Relaxed structures: Pm-3m TbHg(110) on Fm-3m BaF2(111)

4 cells of TbHg(110) on 5 of BaF2(111), with [001] along [1-21]; the film is strained by +4.1% and +2.0% in the plane and −2.2% along its normal. The learned potential PET-MAD placed the film on the substrate, for up to three pairs of terminations. DFT then relaxed up to 6 Å on each side of the interface, with the rest of the substrate held and the rest of the film rigid, and the same atoms of each slab alone.

The interface (30 Ba, 60 F, 20 Hg and 20 Tb atoms), relaxed in r2SCAN+rVV10:
130
Lattice="0 7.5386 0 -10.881 -3.7693 0 0 0 46.08" pbc="T T F"
F -8.704 -0.002 6.878
F -4.352 -0.002 6.878
F -6.528 3.768 6.878
F -2.176 3.768 6.878
F 0 7.537 6.878
Ba -8.708 -2.518 7.703
Ba -6.532 1.251 7.703
Ba -2.179 1.251 7.703
Ba -4.355 5.02 7.703
Ba -0.003 5.02 7.703
F -6.529 -1.26 8.61
F -8.706 2.509 8.61
F -4.353 2.509 8.61
F -0.001 2.509 8.61
F -2.177 6.278 8.61
F -8.704 -2.511 10.347
F -6.528 1.258 10.347
F -2.175 1.258 10.347
F -4.352 5.028 10.347
F 0.001 5.027 10.347
Ba -6.533 -1.257 11.256
Ba -8.709 2.512 11.256
Ba -4.357 2.512 11.256
Ba -0.004 2.512 11.256
Ba -2.181 6.282 11.256
F -8.705 0 12.158
F -4.352 0 12.158
F 0 0 12.158
F -6.529 3.769 12.158
F -2.176 3.769 12.158
F -6.529 -1.256 13.934
F -8.705 2.513 13.934
F -4.352 2.513 13.934
F 0 2.513 13.934
F -2.176 6.282 13.934
Ba -8.705 0 14.823
Ba -4.352 0 14.823
Ba 0 0 14.823
Ba -6.529 3.769 14.823
Ba -2.176 3.769 14.823
F -8.705 -2.513 15.711
F -6.529 1.256 15.711
F -2.176 1.256 15.711
F -4.352 5.026 15.711
F 0 5.026 15.711
F -8.705 0 17.488
F -4.352 0 17.488
F 0 0 17.488
F -6.529 3.769 17.488
F -2.176 3.769 17.488
Ba -8.705 -2.513 18.377
Ba -6.529 1.256 18.377
Ba -2.176 1.256 18.377
Ba -4.352 5.026 18.377
Ba 0 5.026 18.377
F -6.529 -1.256 19.265
F -8.705 2.513 19.265
F -4.352 2.513 19.265
F 0 2.513 19.265
F -2.176 6.282 19.265
F -8.705 -2.513 21.042
F -6.529 1.256 21.042
F -2.176 1.256 21.042
F -4.352 5.026 21.042
F 0 5.026 21.042
Ba -6.547 -1.264 21.923
Ba -8.689 2.502 21.922
Ba -4.324 2.519 21.947
Ba -0.024 2.518 21.941
Ba -2.175 6.282 21.954
F -4.396 -0.04 22.818
F -10.835 3.729 22.821
F -2.174 3.788 22.817
F -8.641 0.036 22.893
F -6.587 3.801 22.889
F -10.72 -1.081 24.495
F -4.493 2.693 24.517
F -2.173 1.21 24.641
F -6.563 -1.236 24.701
F -8.679 2.525 24.693
F -2.17 6.006 24.664
Ba -4.238 -0.033 25.405
Ba -0.108 -0.025 25.412
Ba -6.53 3.791 25.545
Ba -8.713 0.027 25.564
Ba -2.162 3.593 25.559
F -10.804 1.261 26.636
F -4.457 5.026 26.635
F -10.203 -1.744 26.906
F -5.205 1.929 26.884
Hg -2.205 -0.092 28.753
Tb -10.697 1.589 28.824
Tb -4.584 5.355 28.819
Hg -7.936 3.173 28.924
Tb -10.268 -2.239 28.995
Hg -7.382 -0.603 28.956
Tb -5.013 1.527 28.988
Hg -2.217 3.25 29.168
Tb -7.556 -2.5 31.43
Hg -10.51 -0.372 31.449
Tb -7.723 1.28 31.424
Hg -4.764 3.399 31.448
Hg -4.992 -0.478 31.456
Tb -2.195 1.339 31.545
Hg -10.281 3.3 31.458
Tb -2.201 5.226 31.54
Tb -10.363 -2.34 34.039
Hg -7.643 -0.455 34.039
Hg -2.202 -0.455 34.039
Tb -10.363 1.43 34.039
Tb -4.922 1.43 34.039
Hg -7.643 3.315 34.039
Hg -2.202 3.314 34.039
Tb -4.922 5.199 34.039
Tb -7.63 -2.33 36.602
Hg -10.376 -0.461 36.595
Hg -4.935 -0.461 36.595
Tb -7.63 1.439 36.602
Tb -2.189 1.439 36.602
Hg -10.376 3.308 36.595
Hg -4.935 3.308 36.595
Tb -2.189 5.209 36.602
Tb -10.362 -2.341 39.145
Hg -7.642 -0.46 39.148
Hg -2.201 -0.46 39.148
Tb -10.362 1.429 39.145
Tb -4.921 1.429 39.145
Hg -7.642 3.309 39.148
Hg -2.201 3.309 39.148
Tb -4.921 5.198 39.145

The strained slab of Pm-3m TbHg(110) alone (20 Hg and 20 Tb atoms), relaxed in r2SCAN+rVV10:
40
Lattice="0 7.5386 0 -10.881 -3.7693 0 0 0 24" pbc="T T F"
Tb -10.358 -2.357 6.997
Hg -7.631 -0.477 7.004
Hg -2.193 -0.47 6.999
Tb -10.348 1.41 6.997
Tb -4.913 1.413 7.002
Hg -7.635 3.298 7.005
Hg -2.193 3.291 7.008
Tb -4.91 5.179 6.99
Hg -10.352 -0.473 9.438
Hg -4.909 -0.478 9.438
Hg -10.353 3.296 9.439
Hg -4.913 3.305 9.439
Tb -7.634 -2.358 9.469
Tb -7.631 1.41 9.473
Tb -2.193 1.412 9.466
Tb -2.191 5.18 9.458
Tb -10.349 -2.358 12.015
Hg -7.629 -0.473 12.015
Hg -2.188 -0.473 12.015
Tb -10.349 1.411 12.015
Tb -4.909 1.411 12.015
Hg -7.629 3.296 12.015
Hg -2.188 3.296 12.015
Tb -4.909 5.181 12.015
Tb -7.616 -2.348 14.578
Hg -10.362 -0.479 14.571
Hg -4.921 -0.48 14.571
Tb -7.616 1.421 14.578
Tb -2.175 1.421 14.578
Hg -10.362 3.29 14.571
Hg -4.921 3.29 14.571
Tb -2.175 5.19 14.578
Tb -10.348 -2.359 17.121
Hg -7.628 -0.479 17.124
Hg -2.187 -0.479 17.124
Tb -10.348 1.41 17.121
Tb -4.907 1.41 17.121
Hg -7.628 3.291 17.124
Hg -2.187 3.291 17.124
Tb -4.907 5.179 17.121
